Relaxed structures: Mg2TiO4

In Mg2TiO4, one Ti atom in 4 was replaced by Ga, Hf or W. All runs used one cell of 28 atoms, in which the atoms and the lattice relaxed.

Ga substituting for Ti in Mg2TiO4 (P4122), 1 in 4, spin-polarized, relaxed in r2SCAN (VASP):
28
Lattice="5.9362 0 -0.005 0 5.9847 0 -0.0071 0 8.4349" pbc="T T T"
O 4.388 0.119 0.04
Mg 0 1.525 0
Ga 2.968 1.554 -0.003
O 4.407 2.908 0.14
Mg 1.495 4.466 1.058
O 3.076 1.559 1.98
Mg 4.44 0.001 2.093
O 5.792 1.561 2.07
Ti 4.525 2.979 2.119
O 5.779 4.413 2.134
O 3.059 4.419 2.258
Mg 1.502 1.495 3.156
O 4.393 3.081 4.077
Mg -0.004 4.501 4.217
Ti 2.965 4.567 4.215
O 1.551 5.826 4.245
O 4.379 5.826 4.185
O 1.536 3.081 4.353
Mg 4.427 1.495 5.274
O 2.871 4.419 6.172
Mg 1.489 0.001 6.337
Ti 1.404 2.979 6.311
O 0.15 4.413 6.295
O 0.137 1.561 6.36
O 2.853 1.559 6.45
Mg 4.434 4.466 7.372
O 1.523 2.908 8.289
O 1.541 0.119 8.39

Ga substituting for Ti in Mg2TiO4 (P4122), 1 in 4, spin-polarized, relaxed in PBEsol (VASP):
28
Lattice="5.9592 0 0.0035 0 5.9721 0 0.005 0 8.4346" pbc="T T T"
O 4.415 0.143 0.04
Mg 0 1.495 0
Ga 2.98 1.497 0.002
O 4.419 2.902 0.158
Mg 1.502 4.473 1.046
O 3.097 1.564 2.001
Mg 4.462 0 2.088
O 5.814 1.567 2.103
Ti 4.544 2.968 2.122
O 5.8 4.399 2.139
O 3.067 4.405 2.264
Mg 1.515 1.495 3.163
O 4.406 3.08 4.08
Mg 0.002 4.484 4.217
Ti 2.982 4.553 4.219
O 1.567 5.807 4.248
O 4.397 5.807 4.19
O 1.559 3.08 4.358
Mg 4.449 1.495 5.275
O 2.897 4.405 6.174
O 0.15 1.567 6.335
Ti 1.42 2.968 6.316
O 0.164 4.399 6.299
Mg 1.502 0 6.35
O 2.868 1.564 6.437
Mg 4.462 4.473 7.392
O 1.545 2.902 8.28
O 1.549 0.143 8.398

Hf substituting for Ti in Mg2TiO4 (P4122), 1 in 4, relaxed in r2SCAN (VASP):
28
Lattice="6.0242 0 0.0228 0 6.0098 0 0.0319 0 8.4469" pbc="T T T"
Mg 0 1.473 0
Hf 3.012 1.455 0.011
O 4.513 0.106 0.06
O 4.509 2.931 0.178
Mg 1.509 4.496 1.07
O 3.159 1.565 2.071
O 5.897 1.582 2.129
Mg 4.571 5.997 2.138
Ti 4.641 3.008 2.176
O 5.891 4.429 2.195
O 3.132 4.439 2.267
Mg 1.539 1.515 3.201
O 4.479 3.123 4.113
Mg 0.016 4.533 4.223
Ti 3.028 4.604 4.235
O 4.46 5.849 4.217
O 1.596 5.849 4.253
O 1.577 3.123 4.357
Mg 4.517 1.515 5.268
O 2.924 4.439 6.202
O 0.159 1.582 6.34
Ti 1.415 3.008 6.293
O 0.165 4.429 6.274
Mg 1.485 5.997 6.331
O 2.897 1.565 6.398
Mg 4.547 4.496 7.4
O 1.547 2.931 8.292
O 1.543 0.106 8.41

Hf substituting for Ti in Mg2TiO4 (P4122), 1 in 4, relaxed in PBEsol (VASP):
28
Lattice="6.029 0 0.0237 0 6.0145 0 0.0333 0 8.4442" pbc="T T T"
Mg 0 1.482 0
Hf 3.014 1.468 0.012
O 4.514 0.113 0.056
O 4.509 2.939 0.184
Mg 1.511 4.501 1.072
O 3.161 1.571 2.07
O 5.894 1.587 2.136
Mg 4.566 6 2.137
Ti 4.642 3.01 2.18
O 5.889 4.428 2.192
O 3.132 4.433 2.273
Mg 1.54 1.516 3.201
O 4.477 3.124 4.109
Mg 0.017 4.529 4.222
Ti 3.031 4.603 4.234
O 1.603 5.846 4.247
O 4.459 5.846 4.221
O 1.585 3.124 4.359
Mg 4.522 1.516 5.267
O 2.93 4.433 6.195
O 0.168 1.587 6.332
Ti 1.42 3.01 6.287
O 0.174 4.428 6.275
Mg 1.497 6 6.331
O 2.901 1.571 6.398
Mg 4.551 4.501 7.396
O 1.554 2.939 8.283
O 1.548 0.113 8.412

W substituting for Ti in Mg2TiO4 (P4122), 1 in 4, spin-polarized, relaxed in r2SCAN (VASP):
28
Lattice="5.9978 0 -0.0253 0 5.9772 0 -0.0357 0 8.4435" pbc="T T T"
O 4.435 0.167 0.019
Mg 0 1.494 0
W 2.999 1.534 -0.013
O 4.46 2.94 0.056
Mg 1.461 4.526 1.105
O 5.823 1.558 2.044
O 3.087 1.504 2.056
Ti 4.528 2.956 2.111
O 5.812 4.403 2.134
Mg 4.502 5.952 2.105
O 3.079 4.4 2.234
Mg 1.471 1.498 3.182
O 4.427 3.088 4.07
Mg -0.018 4.476 4.222
Ti 2.981 4.557 4.209
O 1.554 5.805 4.232
O 4.409 5.805 4.186
O 1.535 3.088 4.348
Mg 4.491 1.498 5.236
O 2.884 4.4 6.184
Ti 1.434 2.956 6.307
O 0.15 4.403 6.284
Mg 1.46 5.952 6.313
O 2.875 1.504 6.362
O 0.139 1.558 6.374
Mg 4.502 4.526 7.314
O 1.527 0.167 8.4
O 1.503 2.94 8.362

W substituting for Ti in Mg2TiO4 (P4122), 1 in 4, spin-polarized, relaxed in PBEsol (VASP):
28
Lattice="6.0049 0 -0.0426 0 5.984 0 -0.0601 0 8.4206" pbc="T T T"
O 4.421 0.193 -0.005
Mg 0 1.512 0
W 3.002 1.565 -0.021
O 4.451 2.951 0.011
Mg 1.443 4.552 1.112
O 3.053 1.495 2.018
O 5.799 1.56 2.02
Ti 4.5 2.957 2.078
O 5.792 4.406 2.1
Mg 4.485 5.954 2.093
O 3.068 4.394 2.218
Mg 1.447 1.496 3.171
O 4.41 3.084 4.042
Mg -0.03 4.463 4.21
Ti 2.972 4.541 4.189
O 1.55 5.798 4.205
O 4.395 5.798 4.173
O 1.535 3.084 4.336
Mg 4.498 1.496 5.207
O 2.877 4.394 6.16
Ti 1.444 2.957 6.299
O 0.153 4.406 6.277
Mg 1.459 5.954 6.285
O 2.892 1.495 6.36
O 0.145 1.56 6.358
Mg 4.502 4.552 7.266
O 1.524 0.193 8.383
O 1.493 2.951 8.367
